Relaxed surfaces of NbO5Li5 (C2/m)

Miller indices refer to the conventional cell with roughly a = 10.1 Å, b = 5.9 Å, c = 7.2 Å, beta = 90.3°. A slab's termination, or an adsorbate's site, needn't be the most stable one. Unless it was free, the lattice is the bulk crystal's, which may come from another functional.

A (11-1) slab (30 Li, 6 Nb and 30 O atoms), relaxed in r2SCAN:
66
Lattice="5.8338 0 0 -2.7443 8.96 0 0 0 25.5639" pbc="T T F"
Li 3.822 5.35 7.281
Li 0.573 2.457 7.545
O 2.039 3.769 7.474
O -0.444 6.69 7.548
O 5.281 0.673 7.618
O -0.677 3.961 7.613
Li 1.094 7.981 7.627
Li 3.646 2.843 7.713
O 2.319 6.495 7.73
Li -2.102 7.813 7.769
Nb 0.829 5.22 7.892
Nb 5.07 0.823 9.467
Li -0.569 3.565 9.541
O 3.763 2.248 9.625
Li -0.481 7.067 9.64
O 0.928 8.397 9.575
O 0.7 2.123 9.703
O 0.733 5.156 9.744
Li 2.224 6.922 9.74
O -2.08 8.254 9.759
Li 2.178 0.743 9.874
Li 2.124 3.377 9.863
Li 0.89 8.233 11.528
O 5.141 0.682 11.666
Li 0.849 2.014 11.724
Li 0.871 5.589 11.67
O -0.745 6.698 11.736
O 2.327 6.819 11.719
Li 3.537 1.911 11.836
O 2.392 3.718 11.774
O 2.137 0.537 11.869
Li 3.601 5.355 11.909
Nb -2.022 8.135 11.903
Li 5.186 1.022 13.728
O 0.752 2.396 13.695
Nb 2.166 3.758 13.661
Li 2.378 6.538 13.655
Li 2.04 0.919 13.839
O 3.652 5.074 13.845
O 0.889 5.195 13.828
O -2.248 8.175 13.79
O 3.582 2.251 13.898
Li -0.726 6.304 13.894
Li -0.746 3.66 14.036
Li 0.71 2.19 15.69
Li -1.98 8.515 15.7
O 2.224 3.639 15.805
Li 3.754 4.971 15.824
O -0.588 6.737 15.82
O 4.96 0.685 15.938
O 2.189 0.81 15.861
Li 0.625 4.826 15.924
O -0.784 3.496 15.989
Li 0.714 8.328 16.023
Nb 3.652 2.11 16.096
Nb -0.685 6.673 17.671
Li 2.246 4.08 17.795
O 3.66 5.398 17.834
Li 5.077 0.09 17.851
O 3.441 2.26 17.946
Li -0.949 3.912 17.936
Li 2.316 0.476 18.019
O 0.588 5.203 18.016
O 0.822 7.932 17.95
O -1.894 8.124 18.09
Li 2.156 6.543 18.283
